Relaxed point defects in Cd2InLiTe4 (I-4)

Each is one defect in a periodic cell, named by the atoms that it adds and removes. Nearby atoms may have rearranged, and its site needn't be the most stable one. Unless it was free, the lattice is the bulk crystal's, which may come from another functional.

One Te vacancy (Cd12In6Li6Te23, charge +2), relaxed in r2SCAN:
47
Lattice="3.2418 -9.7253 -6.4971 3.2418 9.7253 -6.4971 9.7253 -3.2418 6.4971" pbc="T T T"
Cd 6.505 -3.317 -9.823
Te 4.864 -4.92 -8.165
Te 8.128 -1.588 -8.195
Te 4.769 1.645 -8.234
In 5.979 -0.439 -6.957
In 6.491 -6.497 -6.518
Cd 9.646 -3.318 -6.483
Cd 3.239 3.276 -6.428
Te 4.941 -8.177 -4.891
Te 11.338 -1.64 -4.912
Te 5.011 4.805 -4.864
Te 8.035 -4.889 -4.813
Te 14.55 -4.841 -4.812
Te 4.841 -1.677 -4.812
Li 6.463 -9.69 -3.266
Cd 3.324 -6.53 -3.34
Cd 9.768 -6.499 -3.259
Li 6.512 -3.242 -3.307
Li 12.912 -3.234 -3.324
Cd 3.184 0.033 -3.217
Li 6.386 3.381 -3.046
Cd 10.123 -0.36 -2.783
Te 8.083 -8.17 -1.666
Te 4.839 -4.745 -1.723
Te 1.573 -1.69 -1.67
Te 4.904 1.639 -1.661
Te 11.366 -11.258 -1.647
Te 11.378 -4.794 -1.646
Te 8.05 -1.734 -1.594
Te 11.413 1.756 -1.605
Te 8.114 4.833 -1.633
Cd 6.905 -6.01 -0.395
In 9.747 -9.703 0.018
Cd 12.912 -6.564 -0.028
In 3.251 -3.174 0.006
Cd 6.491 0.025 0.048
Cd 12.934 6.471 -0.023
In 9.781 -3.247 0.066
In 9.703 3.264 0.063
Te 11.298 -8.108 1.693
Te 4.8 -1.564 1.683
Te 11.293 -1.553 1.686
Te 8.188 1.579 1.682
Te 8.193 -4.85 1.75
Li 9.765 -6.511 3.23
Cd 6.462 -3.172 3.274
Li 9.731 0.012 3.284

One Te vacancy (Cd12In6Li6Te23, charge -2), relaxed in r2SCAN:
47
Lattice="3.2418 -9.7253 -6.4971 3.2418 9.7253 -6.4971 9.7253 -3.2418 6.4971" pbc="T T T"
Cd 6.544 -3.268 -9.715
Li 9.762 -0.074 -9.724
Cd 6.433 3.213 -9.642
Te 4.812 -4.928 -8.161
Te 8.051 -1.515 -8.154
Te 4.778 1.46 -8.216
Cd 9.678 -3.186 -6.607
In 6.486 -6.482 -6.511
Cd 3.243 -3.197 -6.454
In 12.95 -0.039 -6.506
In 6.551 6.369 -6.49
Cd 3.284 9.685 -6.454
In 6.753 0.425 -6.122
Cd 9.544 2.7 -5.801
Te 8.044 -4.826 -4.855
Te 11.251 -1.55 -4.858
Te 4.943 -8.121 -4.813
Te 14.527 -4.852 -4.806
Te 4.949 -1.72 -4.817
Te 4.951 4.742 -4.827
Cd 9.656 0.729 -3.818
Li 6.642 3.104 -3.355
Li 12.848 -3.196 -3.323
Cd 3.256 -0.1 -3.322
Cd 9.644 -6.508 -3.202
Li 6.405 -3.329 -3.093
Te 8.197 -1.464 -1.926
Te 11.339 -4.808 -1.68
Te 4.875 1.673 -1.724
Te 8.092 4.784 -1.701
Te 11.4 -11.327 -1.641
Te 8.012 -8.158 -1.563
Te 1.646 -1.735 -1.615
Te 11.401 1.702 -1.649
Te 4.977 -5.135 -1.37
In 9.687 -3.094 -0.135
Cd 13.011 -0.063 -0.099
Cd 6.537 -0.043 -0.13
In 9.755 3.237 -0.011
Te 8.188 -4.818 1.524
Te 4.864 -1.607 1.599
Te 11.31 -1.591 1.637
Te 8.114 1.607 1.63
Te 11.3 -8.114 1.653
Li 9.717 -6.421 3.199
Cd 6.547 -3.271 3.199
Li 9.71 -0.008 3.212

One Te vacancy (Cd12In6Li6Te23, charge +1, atomic moments summing to 0.6 μB), relaxed in r2SCAN:
47
Lattice="3.2418 -9.7253 -6.4971 3.2418 9.7253 -6.4971 9.7253 -3.2418 6.4971" pbc="T T T"
Cd 6.64 -3.287 -9.783
Te 4.704 1.732 -8.28
Te 4.902 -4.891 -8.161
Te 8.198 -1.538 -8.196
In 5.538 -0.84 -7.401
Cd 9.616 -3.302 -6.55
In 6.482 -6.495 -6.505
Cd 3.273 -3.269 -6.445
Cd 16.155 -3.244 -6.446
Cd 3.253 3.263 -6.438
Te 4.918 -8.13 -4.854
Te 11.318 -1.655 -4.938
Te 5.04 4.778 -4.873
Te 8.059 -4.888 -4.82
Te 14.551 -4.869 -4.765
Te 4.903 -1.654 -4.743
Li 6.472 -9.696 -3.297
Cd 3.259 -6.487 -3.309
Li 6.53 -3.241 -3.307
Li 12.918 -3.177 -3.327
Cd 9.783 -6.482 -3.236
Cd 3.199 -0.028 -3.226
Li 6.389 3.354 -3.038
Cd 10.156 -0.363 -2.791
Te 8.077 -8.162 -1.677
Te 4.851 -4.732 -1.719
Te 11.364 -11.258 -1.616
Te 11.408 -4.785 -1.633
Te 1.548 -1.673 -1.614
Te 8.076 -1.731 -1.591
Te 4.885 1.631 -1.647
Te 11.411 1.764 -1.594
Te 8.126 4.817 -1.635
Cd 6.893 -6.013 -0.384
In 9.726 -9.694 0.028
In 3.257 -3.178 0.009
Cd 6.508 0.031 0.038
In 9.807 -3.24 0.077
In 9.715 3.268 0.073
Te 11.282 -8.066 1.657
Te 4.825 -1.563 1.67
Te 11.306 -1.55 1.719
Te 8.193 1.577 1.698
Te 8.199 -4.847 1.755
Li 9.776 -6.503 3.254
Cd 6.469 -3.169 3.288
Li 9.744 0.019 3.322

One In vacancy (Cd12In5Li6Te24, charge -3), relaxed in r2SCAN:
47
Lattice="3.2418 -9.7253 -6.4971 3.2418 9.7253 -6.4971 9.7253 -3.2418 6.4971" pbc="T T T"
Cd 6.479 -0.002 -12.919
Li 9.651 -0.118 -9.68
Cd 6.68 -3.196 -9.646
Cd 6.308 3.188 -9.637
Te 4.851 -4.905 -8.166
Te 7.999 -1.44 -8.025
Te 4.989 1.428 -8.02
Cd 9.659 -3.111 -6.635
Cd 3.336 3.106 -6.63
In 6.47 -6.485 -6.498
In 12.928 0.016 -6.481
In 6.486 6.43 -6.499
Cd 3.381 -3.143 -6.376
Cd 9.571 3.158 -6.367
Te 5.057 -1.486 -4.977
Te 7.901 1.477 -4.992
Te 8.065 -4.823 -4.868
Te 4.915 4.79 -4.855
Te 4.906 -8.093 -4.792
Te 14.547 -4.865 -4.766
Te 11.386 -1.642 -4.832
Cd 9.66 0.167 -3.365
Li 6.37 -3.182 -3.346
Cd 3.311 -0.158 -3.349
Li 6.598 3.152 -3.341
Cd 9.729 6.463 -3.251
Cd 9.697 -6.457 -3.224
Li 13.033 -3.107 -3.176
Li 12.965 3.238 -3.249
Te 8.047 -8.151 -1.657
Te 4.889 -4.817 -1.679
Te 11.391 -4.806 -1.657
Te 8.105 -1.672 -1.714
Te 4.85 1.673 -1.69
Te 11.364 -11.292 -1.638
Te 1.584 -1.672 -1.619
Te 11.38 1.666 -1.632
Te 8.08 4.795 -1.648
Cd 6.487 -0.004 -0.067
In 9.742 -3.213 -0.024
In 9.763 3.265 0.01
Te 11.303 -8.058 1.62
Te 8.159 -4.883 1.623
Te 4.819 -1.598 1.638
Te 8.14 1.61 1.645
Te 11.306 -1.604 1.669
Li 9.734 0.004 3.244

One interstitial Te atom (Cd12In6Li6Te25, charge -2), loosely relaxed in r2SCAN:
49
Lattice="3.2418 -9.7253 -6.4971 3.2418 9.7253 -6.4971 9.7253 -3.2418 6.4971" pbc="T T T"
Cd 6.425 -0.021 -12.799
Li 9.739 -0.071 -9.771
Cd 6.443 3.289 -9.725
Cd 5.923 -2.898 -9.577
Te 8.037 -1.633 -8.229
Te 4.708 -4.964 -8.078
Te 4.797 1.749 -8.012
Cd 9.776 -3.515 -6.904
In 6.392 -0.063 -6.615
Cd 9.693 3.198 -6.557
In 6.469 -6.466 -6.493
Te 3.154 5.652 -5.55
Te 11.248 -1.793 -5.178
Te 7.973 1.553 -5.016
Te 8.125 -4.831 -4.947
Te 4.842 -1.651 -4.858
Te 4.945 -8.077 -4.769
Te 14.223 -4.191 -4.505
Te 5.97 5.228 -4.089
Cd 9.512 -0.295 -3.624
Cd 9.795 -6.521 -3.353
Li 6.468 -3.286 -3.384
Cd 3.151 -0.079 -3.184
Li 6.757 2.944 -3.13
Li 12.909 3.138 -3.119
Li 12.631 -2.71 -3.012
Te 11.155 1.316 -2.178
Te 8.102 -8.157 -1.73
Te 4.917 -4.77 -1.701
Te 11.322 -4.77 -1.68
Te 7.982 -1.757 -1.72
Te 4.828 1.694 -1.702
Te 8.432 4.56 -1.663
Te 11.422 -11.325 -1.647
Te 1.602 -1.703 -1.503
In 9.706 -9.769 -0.061
Cd 12.493 -0.106 -0.139
Cd 6.699 0.22 -0.089
Cd 12.854 -6.493 0.031
In 9.579 -3.342 -0.024
In 3.474 -3.165 0.144
In 10.326 3.286 0.081
Te 5.077 -1.333 1.598
Te 8.352 1.714 1.602
Te 11.202 -8.101 1.665
Te 8.098 -4.985 1.673
Te 11.139 -1.757 1.686
Cd 6.452 -3.211 3.221
Li 9.665 -0.014 3.209

One interstitial Te atom (Cd12In6Li6Te25, charge -1, atomic moments summing to 0.6 μB), loosely relaxed in r2SCAN:
49
Lattice="3.2418 -9.7253 -6.4971 3.2418 9.7253 -6.4971 9.7253 -3.2418 6.4971" pbc="T T T"
Cd 6.491 0.017 -12.856
Li 9.729 -0.076 -9.767
Cd 6.439 3.291 -9.734
Cd 5.922 -2.955 -9.565
Te 8.008 -1.615 -8.219
Te 4.687 -4.972 -8.051
Te 4.789 1.634 -8.126
Cd 9.752 -3.414 -6.803
In 6.39 -0.059 -6.575
In 6.475 -6.46 -6.479
Te 3.294 5.485 -5.499
Te 11.253 -1.704 -5.091
Te 7.947 1.61 -5.002
Te 8.119 -4.825 -4.921
Te 4.952 -8.079 -4.759
Te 4.846 -1.652 -4.842
Te 14.261 -4.311 -4.649
Te 5.893 5.295 -4.171
Cd 9.5 -0.183 -3.55
Li 6.474 -3.278 -3.375
Cd 9.781 -6.522 -3.349
Cd 3.155 -0.075 -3.187
Li 12.64 -2.885 -3.098
Li 6.676 2.995 -3.142
Li 12.929 3.181 -3.134
Te 11.165 1.425 -2.056
Te 8.096 -8.171 -1.735
Te 4.929 -4.781 -1.718
Te 11.314 -4.805 -1.669
Te 7.998 -1.747 -1.723
Te 4.816 1.697 -1.697
Te 8.325 4.642 -1.676
Te 11.43 -11.301 -1.644
Te 1.618 -1.722 -1.507
Cd 12.56 -0.229 -0.17
In 9.711 -9.75 -0.057
Cd 6.464 -6.531 -0.073
Cd 6.691 0.209 -0.115
In 9.578 -3.354 -0.025
Cd 12.847 -6.491 0.061
In 3.559 -3.101 0.079
In 10.209 3.26 0.057
Te 5.096 -1.322 1.625
Te 8.338 1.695 1.601
Te 11.189 -8.097 1.688
Te 8.088 -4.991 1.674
Te 11.134 -1.773 1.68
Cd 6.492 -3.201 3.236
Li 9.691 -0.014 3.204

One interstitial In atom (Cd12In7Li6Te24, charge +3), relaxed in r2SCAN:
49
Lattice="3.2418 -9.7253 -6.4971 3.2418 9.7253 -6.4971 9.7253 -3.2418 6.4971" pbc="T T T"
Cd 6.492 -0.005 -12.978
Cd 6.561 -3.283 -9.734
Cd 6.398 3.271 -9.701
Te 4.753 -4.88 -8.24
Te 8.118 -1.522 -8.18
Te 4.819 1.535 -8.152
In 6.146 -6.499 -6.497
Cd 9.794 -2.925 -6.486
In 6.491 0.039 -6.506
Cd 3.287 3.212 -6.497
Cd 9.683 3.245 -6.49
In 6.485 6.425 -6.537
In 12.96 0.041 -6.447
Te 8.09 -4.919 -4.956
Te 4.999 -1.704 -4.883
Te 8.043 1.652 -4.822
Te 4.933 4.818 -4.847
Te 4.833 -8.149 -4.748
Te 14.619 -4.809 -4.736
Te 11.457 -1.592 -4.73
Cd 3.076 -0.236 -3.55
Li 6.485 3.245 -3.328
Li 6.467 -9.696 -3.243
Li 6.457 -3.2 -3.158
Li 12.989 -3.248 -3.248
Cd 9.736 0.078 -3.244
Cd 9.711 -6.473 -2.949
Te 4.897 -4.824 -1.685
Te 8.133 -1.682 -1.701
Te 11.47 1.669 -1.686
Te 11.305 -11.331 -1.592
Te 8.024 -8.205 -1.622
Te 11.415 -4.745 -1.638
Te 1.626 -1.644 -1.628
Te 4.747 1.63 -1.603
Te 8.2 4.862 -1.564
In 6.473 3.232 -0.106
Cd 12.95 -6.484 0.008
In 9.729 -3.234 0.004
Cd 6.412 -0.282 -0.033
In 10.043 3.264 0.031
Te 8.191 -4.93 1.633
Te 11.268 -1.557 1.649
Te 8.101 1.673 1.568
Te 11.288 -8.039 1.669
Te 4.706 -1.624 1.699
Cd 6.668 -3.075 2.991
Li 9.782 -6.434 3.267
Li 9.693 -0.133 3.344

Te in place of one Li atom (Cd12In6Li5Te25, charge +1), loosely relaxed in r2SCAN:
48
Lattice="3.2418 -9.7253 -6.4971 3.2418 9.7253 -6.4971 9.7253 -3.2418 6.4971" pbc="T T T"
Cd 6.469 3.235 -9.762
Cd 6.416 -3.172 -9.641
Te 4.828 -4.942 -8.158
Te 8.191 -1.611 -8.178
Te 4.836 1.531 -8.205
In 6.436 -0.111 -6.607
Cd 3.25 -9.689 -6.495
Cd 9.821 -3.267 -6.511
In 6.455 -6.381 -6.407
Te 4.655 5.057 -5.127
Te 8.219 1.463 -5.048
Te 4.922 -1.677 -4.852
Te 4.93 -8.116 -4.825
Te 8.104 -4.804 -4.823
Te 14.56 -4.788 -4.814
Te 11.411 -1.629 -4.832
Te 5.83 2.659 -3.872
Li 6.479 -9.717 -3.262
Li 6.488 -3.257 -3.274
Li 12.939 -3.253 -3.263
Cd 3.127 -0.105 -3.349
Li 12.951 3.202 -3.273
Cd 9.72 -6.497 -3.227
Cd 9.772 -0.079 -3.132
Cd 9.709 6.463 -3.13
Te 8.075 -8.179 -1.656
Te 4.885 -4.801 -1.687
Te 11.362 -4.804 -1.653
Te 1.531 -1.712 -1.661
Te 11.312 1.728 -1.687
Te 8.073 4.757 -1.651
Te 11.38 -11.262 -1.647
Te 8.049 -1.717 -1.647
Te 4.674 1.41 -1.433
Cd 12.85 -0.087 -0.161
Cd 6.604 -6.351 -0.068
In 3.349 -3.124 -0.067
In 9.739 -9.716 0.014
Cd 12.943 -6.494 -0.013
In 9.72 -3.264 0.011
In 9.74 3.329 0.023
Cd 6.649 -0.043 0.141
Te 11.273 -1.587 1.641
Te 11.294 -8.074 1.667
Te 8.167 -4.856 1.716
Te 4.85 -1.59 1.711
Te 8.234 1.648 1.712
Li 9.726 -0.02 3.251

Te in place of one Li atom (Cd12In6Li5Te25, charge -1), loosely relaxed in r2SCAN:
48
Lattice="3.2418 -9.7253 -6.4971 3.2418 9.7253 -6.4971 9.7253 -3.2418 6.4971" pbc="T T T"
Cd 6.449 -3.239 -9.726
Cd 6.441 3.278 -9.661
Li 9.619 0 -9.605
Te 4.708 -4.921 -8.182
Te 4.755 1.635 -8.091
Te 7.897 -1.513 -8.024
Cd 9.653 -3.266 -6.611
In 6.307 -6.449 -6.457
In 12.903 -0.057 -6.515
Cd 16.116 -3.215 -6.43
In 6.378 6.557 -6.381
In 6.16 -0.005 -6.263
Cd 3.341 3.394 -6.335
Te 9.152 1.23 -5.522
Te 7.975 -4.823 -4.866
Te 11.513 -1.898 -4.897
Te 14.483 -4.872 -4.823
Te 4.628 -1.851 -4.785
Te 4.827 -8.122 -4.749
Te 5.011 4.89 -4.633
Te 6.811 1.572 -4.048
Cd 9.768 -6.434 -3.39
Li 6.461 -3.18 -3.262
Li 13.05 -3.294 -3.163
Cd 10.095 -0.086 -3.177
Cd 3.147 -0.05 -3.17
Cd 9.575 6.5 -3.194
Te 8.189 -8.117 -1.774
Te 7.916 4.702 -1.796
Te 11.329 -11.306 -1.675
Te 11.301 -4.762 -1.678
Te 8.099 -1.543 -1.739
Te 4.806 -4.663 -1.633
Te 1.474 -1.679 -1.586
Te 4.705 1.738 -1.611
Te 11.446 1.758 -1.56
Cd 6.726 -6.103 -0.165
In 9.732 -3.072 -0.052
Cd 6.402 0.079 -0.065
In 9.645 3.344 -0.084
Cd 12.748 -6.577 -0.047
Te 8.168 1.61 1.569
Te 11.164 -8.146 1.696
Te 8.225 -4.663 1.692
Te 4.765 -1.49 1.686
Te 11.333 -1.546 1.669
Li 9.663 -6.443 3.214
Li 9.668 -0.022 3.196

Te in place of one Li atom (Cd12In6Li5Te25, charge +2, atomic moments summing to 0.6 μB), relaxed in r2SCAN:
48
Lattice="3.2418 -9.7253 -6.4971 3.2418 9.7253 -6.4971 9.7253 -3.2418 6.4971" pbc="T T T"
Cd 6.337 -3.15 -9.635
Te 4.785 -4.952 -8.16
Te 8.144 -1.574 -8.2
Te 4.829 1.544 -8.201
In 6.418 -0.084 -6.592
Cd 9.675 -3.241 -6.493
In 6.397 -6.368 -6.39
Te 4.697 5.069 -5.053
Te 8.279 1.466 -5.029
Te 14.513 -4.815 -4.877
Te 11.401 -1.677 -4.877
Te 4.906 -8.14 -4.833
Te 8.067 -4.824 -4.799
Te 4.926 -1.668 -4.849
Te 6.092 2.861 -3.639
Li 6.473 -9.702 -3.264
Cd 3.225 -6.491 -3.276
Li 12.939 -3.262 -3.276
Li 6.479 -3.245 -3.263
Cd 3.16 -0.079 -3.349
Cd 9.718 -6.487 -3.204
Cd 9.814 -0.14 -3.132
Te 11.328 -11.311 -1.659
Te 8.072 -8.187 -1.669
Te 4.883 -4.809 -1.699
Te 11.376 -4.801 -1.66
Te 1.55 -1.686 -1.682
Te 11.354 1.702 -1.704
Te 8.061 -1.73 -1.643
Te 8.083 4.801 -1.64
Te 4.708 1.461 -1.418
Cd 6.625 -6.341 -0.104
In 3.346 -3.127 -0.107
Cd 12.88 -0.081 -0.119
Cd 12.96 -12.942 -0.018
In 9.724 -9.723 0.001
Cd 12.932 -6.487 -0.004
In 9.755 -3.257 0.005
In 9.735 3.197 0.021
Cd 6.648 -0.087 0.144
Te 11.286 -8.091 1.653
Te 8.203 -4.882 1.688
Te 4.806 -1.586 1.691
Te 11.283 -1.574 1.658
Te 8.193 1.616 1.729
Li 9.744 -6.519 3.219
Cd 6.491 -3.255 3.218
Li 9.695 -0.056 3.266

Li in place of one Te atom (Cd12In6Li7Te23, charge +1), relaxed in r2SCAN:
48
Lattice="3.2418 -9.7253 -6.4971 3.2418 9.7253 -6.4971 9.7253 -3.2418 6.4971" pbc="T T T"
Cd 6.504 -3.201 -9.85
Li 9.692 -0.204 -9.765
Cd 6.37 3.092 -9.777
Te 4.941 -5.01 -8.232
Te 8.069 -1.606 -8.118
Te 4.929 1.392 -8.127
Cd 3.421 -3.212 -6.564
Cd 9.783 -3.201 -6.603
Cd 3.353 3.091 -6.576
In 6.434 -6.655 -6.491
In 6.975 0.484 -6.066
Te 8.106 -4.931 -4.989
Te 11.502 -1.712 -4.95
Te 5.059 -1.594 -4.977
Te 14.521 -4.896 -4.94
Te 5.019 4.728 -4.864
Te 4.91 -8.258 -4.832
Li 6.74 2.835 -3.684
Li 6.437 -3.323 -3.448
Cd 3.307 -0.16 -3.378
Cd 9.754 -6.547 -3.339
Li 13.032 -3.299 -3.256
Cd 10.106 -0.406 -2.933
Li 5.117 4.63 -1.918
Te 8.086 -8.262 -1.761
Te 4.84 -4.861 -1.775
Te 4.923 1.647 -1.785
Te 8.057 4.656 -1.822
Te 11.373 -11.359 -1.725
Te 11.388 -4.884 -1.723
Te 1.632 -1.751 -1.71
Te 8.072 -1.829 -1.717
Te 11.458 1.648 -1.679
Cd 6.843 -6.178 -0.402
In 9.819 -9.707 -0.067
Cd 6.543 -0.012 -0.111
In 9.71 3.16 -0.062
In 3.293 -3.27 -0.039
In 9.815 -3.307 -0.018
Te 11.412 -8.098 1.545
Te 4.864 -1.605 1.564
Te 11.341 -1.647 1.629
Te 8.2 1.509 1.606
Te 8.214 -4.936 1.663
Li 9.828 -6.591 3.156
Cd 6.46 -3.271 3.175
Li 9.766 -0.079 3.21
Cd 9.75 -3.307 6.413

Li in place of one Te atom (Cd12In6Li7Te23, charge +3), relaxed in r2SCAN:
48
Lattice="3.2418 -9.7253 -6.4971 3.2418 9.7253 -6.4971 9.7253 -3.2418 6.4971" pbc="T T T"
Cd 6.54 -3.404 -9.845
Li 9.741 -0.065 -9.779
Te 4.761 1.531 -8.268
Te 4.911 -5.01 -8.185
Te 8.139 -1.658 -8.233
In 5.996 -0.524 -6.967
In 6.471 -6.619 -6.5
Cd 9.631 -3.353 -6.5
Cd 16.159 -3.295 -6.441
In 12.968 0.018 -6.432
Cd 3.266 3.123 -6.445
Te 8.056 -4.981 -4.855
Te 11.345 -1.717 -4.931
Te 5.078 4.725 -4.925
Te 4.938 -8.249 -4.828
Te 14.542 -4.962 -4.828
Te 4.875 -1.782 -4.833
Li 8.019 5.018 -4.594
Li 12.897 -3.341 -3.357
Cd 3.286 -6.589 -3.331
Cd 9.792 -6.556 -3.286
Li 6.536 -3.349 -3.335
Cd 3.208 -0.068 -3.293
Li 12.941 3.146 -3.305
Cd 10.126 -0.446 -2.795
Li 6.068 3.509 -2.692
Te 8.104 -8.241 -1.706
Te 4.81 -4.802 -1.704
Te 1.463 -1.675 -1.744
Te 8.179 4.804 -1.666
Te 11.468 -11.186 -1.558
Te 11.385 -4.882 -1.648
Te 8.055 -1.837 -1.626
Te 4.858 1.461 -1.602
Te 11.459 1.639 -1.609
Cd 6.931 -6.097 -0.468
Cd 12.949 -6.653 -0.065
In 3.135 -3.135 -0.143
In 9.777 -3.333 0.04
Cd 6.529 -0.117 0.049
In 9.734 3.126 0.026
Te 11.313 -8.126 1.703
Te 8.108 -4.897 1.742
Te 4.796 -1.726 1.669
Te 11.287 -1.645 1.674
Te 8.181 1.495 1.654
Li 9.781 -0.012 3.234
Cd 6.629 -3.078 3.425

Li in place of one Te atom (Cd12In6Li7Te23, charge -1), relaxed in r2SCAN:
48
Lattice="3.2418 -9.7253 -6.4971 3.2418 9.7253 -6.4971 9.7253 -3.2418 6.4971" pbc="T T T"
Cd 6.476 -3.269 -9.833
Li 9.781 -0.157 -9.698
Cd 6.467 3.146 -9.629
Te 4.877 -5.018 -8.199
Te 8.087 -1.677 -8.161
Te 4.911 1.348 -8.15
Cd 9.849 -3.214 -6.593
In 6.456 -6.644 -6.498
Cd 3.258 -3.293 -6.511
Cd 3.307 9.623 -6.508
In 6.788 0.178 -6.017
Cd 9.772 2.838 -5.951
Te 8.105 -4.921 -4.975
Te 14.495 -4.895 -4.902
Te 11.294 -1.54 -4.86
Te 5.009 4.698 -4.883
Te 4.941 -8.234 -4.793
Te 4.934 -1.863 -4.806
Cd 9.641 0.79 -4.038
Li 7.095 2.844 -4.016
Cd 3.287 -0.124 -3.39
Cd 9.715 -6.559 -3.286
Li 12.913 -3.205 -3.304
Li 6.494 -3.41 -3.129
Te 8.243 -1.524 -1.998
Li 5.329 4.521 -2.029
Te 11.432 1.606 -1.762
Te 4.937 1.673 -1.804
Te 8.143 4.695 -1.829
Te 11.436 -11.383 -1.681
Te 11.391 -4.873 -1.734
Te 1.699 -1.757 -1.651
Te 8.088 -8.202 -1.626
Te 5.019 -5.144 -1.41
In 9.752 -3.121 -0.22
Cd 6.608 -0.087 -0.217
Cd 13.037 -0.14 -0.179
In 9.794 3.111 -0.104
In 9.772 -9.81 -0.049
In 3.377 -3.34 -0.03
Te 8.323 -4.807 1.534
Te 11.353 -8.197 1.641
Te 4.906 -1.591 1.555
Te 11.353 -1.626 1.578
Te 8.167 1.53 1.569
Cd 6.584 -3.267 3.112
Li 9.8 -6.487 3.185
Li 9.753 -0.07 3.172

Li in place of one Te atom (Cd12In6Li7Te23, charge +2, atomic moments summing to 0.5 μB), relaxed in r2SCAN:
48
Lattice="3.2418 -9.7253 -6.4971 3.2418 9.7253 -6.4971 9.7253 -3.2418 6.4971" pbc="T T T"
Cd 6.458 -3.273 -9.932
Li 9.732 -0.132 -9.78
Cd 6.474 3.136 -9.811
Te 4.94 -5.008 -8.227
Te 8.132 -1.708 -8.232
Te 4.847 1.491 -8.218
Cd 3.336 -3.275 -6.602
In 6.434 -6.641 -6.477
Cd 9.82 -3.233 -6.536
In 6.583 0.013 -6.483
Cd 3.322 3.161 -6.527
Te 8.118 -4.937 -4.97
Te 14.523 -4.887 -4.95
Te 4.966 -1.708 -4.893
Te 11.509 -1.692 -4.941
Te 5.05 4.731 -4.871
Te 4.914 -8.272 -4.849
Li 6.677 2.944 -3.523
Li 6.53 -3.336 -3.398
Cd 9.787 -6.553 -3.334
Li 13.008 -3.33 -3.299
Cd 3.281 -0.093 -3.325
Cd 10.18 -0.432 -2.861
Li 5.097 4.677 -1.863
Te 4.873 -4.837 -1.764
Te 4.935 1.658 -1.753
Te 8.068 4.69 -1.793
Te 11.387 -11.347 -1.731
Te 8.108 -8.244 -1.75
Te 11.393 -4.864 -1.72
Te 8.095 -1.807 -1.693
Te 1.637 -1.747 -1.71
Te 11.475 1.682 -1.672
Cd 6.934 -6.106 -0.433
In 9.836 -9.709 -0.072
Cd 6.556 -0.01 -0.08
In 9.708 3.162 -0.055
In 9.826 -3.296 0.005
In 3.312 -3.243 -0.04
Te 11.398 -8.106 1.574
Te 4.868 -1.591 1.579
Te 11.355 -1.625 1.635
Te 8.223 1.508 1.617
Te 8.236 -4.911 1.689
Li 9.836 -6.571 3.16
Cd 6.467 -3.249 3.18
Li 9.778 -0.074 3.218
Cd 9.741 -3.307 6.394

Cd in place of one Te atom (Cd13In6Li6Te23, charge +4), relaxed in r2SCAN:
48
Lattice="3.2418 -9.7253 -6.4971 3.2418 9.7253 -6.4971 9.7253 -3.2418 6.4971" pbc="T T T"
Cd 6.245 -3.534 -10.083
Te 4.68 1.703 -8.276
Te 7.902 -1.655 -8.203
Te 4.816 -4.877 -8.096
In 5.747 -0.39 -6.918
Cd 9.771 -0.174 -6.839
In 6.448 -6.514 -6.518
Cd 9.542 -3.522 -6.51
Cd 16.177 -3.247 -6.473
Cd 3.242 3.303 -6.389
Te 4.898 -8.134 -4.856
Te 11.232 -1.522 -4.895
Te 7.884 -4.846 -4.753
Te 14.468 -4.773 -4.792
Te 5.045 4.811 -4.844
Te 4.767 -1.623 -4.732
Cd 9.856 -6.28 -3.441
Li 6.443 -9.639 -3.335
Cd 3.367 -6.49 -3.244
Li 12.824 -3.29 -3.214
Li 6.46 -3.135 -3.243
Li 12.975 3.267 -3.195
Cd 3.107 0.095 -3.148
Li 6.403 3.339 -3.046
Cd 10.068 -0.269 -2.607
Te 4.838 -4.682 -1.659
Te 11.378 -11.241 -1.597
Te 1.547 -1.662 -1.619
Te 4.878 1.673 -1.636
Te 8.095 4.846 -1.647
Te 8.18 -8.042 -1.53
Te 11.287 -4.781 -1.544
Te 8.008 -1.703 -1.531
Te 11.426 1.824 -1.537
Cd 6.899 -5.831 -0.277
Cd 12.886 -6.518 0.039
In 9.965 -9.645 0.135
In 3.234 -3.108 0.05
Cd 6.439 0.07 0.075
In 9.658 3.292 0.081
In 9.746 -3.157 0.164
Te 4.786 -1.515 1.732
Te 11.276 -1.464 1.743
Te 8.156 1.599 1.712
Te 11.344 -8.021 1.849
Te 8.206 -4.767 1.869
Cd 6.436 -3.101 3.319
Li 9.698 0.065 3.345

Cd in place of one Te atom (Cd13In6Li6Te23, charge -2), relaxed in r2SCAN:
48
Lattice="3.2418 -9.7253 -6.4971 3.2418 9.7253 -6.4971 9.7253 -3.2418 6.4971" pbc="T T T"
Cd 6.624 -3.415 -9.818
Cd 6.398 3.268 -9.759
Li 9.701 -0.029 -9.749
Te 8.076 -1.628 -8.262
Te 4.745 1.501 -8.337
Te 4.867 -4.998 -8.218
In 6.513 -6.529 -6.528
Cd 9.731 -3.107 -6.518
In 12.789 0.015 -6.51
In 6.527 0.121 -6.456
Cd 3.398 3.146 -6.51
Cd 16.172 -3.242 -6.439
Cd 8.303 1.656 -5.06
Te 8.087 -4.848 -4.909
Te 4.843 -1.733 -4.943
Te 4.912 -8.107 -4.831
Te 11.019 -1.282 -4.786
Te 5.166 4.623 -4.807
Te 14.574 -4.848 -4.712
Li 12.734 -3.053 -3.463
Li 6.537 -3.152 -3.38
Cd 9.789 -6.466 -3.298
Cd 3.274 -0.137 -3.255
Cd 9.785 6.408 -3.255
Li 12.967 3.196 -3.239
Li 6.815 3.004 -3.046
Cd 9.048 0.65 -2.694
Te 4.864 -4.669 -1.862
Te 8.088 -8.093 -1.786
Te 11.421 -4.773 -1.718
Te 11.304 -11.298 -1.595
Te 8.126 -1.798 -1.557
Te 1.561 -1.704 -1.589
Te 4.924 1.578 -1.649
Te 11.49 1.66 -1.524
Te 8.146 4.829 -1.545
Cd 12.951 -6.546 -0.087
Cd 6.381 -6.367 -0.086
In 3.283 -3.3 -0.015
Cd 6.505 -0.108 0.038
In 9.836 -3.276 0.087
In 9.851 3.26 0.058
Te 11.236 -8.093 1.565
Te 8.224 -4.919 1.648
Te 8.208 1.573 1.628
Te 4.808 -1.66 1.701
Te 11.399 -1.591 1.713
Li 9.699 -0.08 3.254
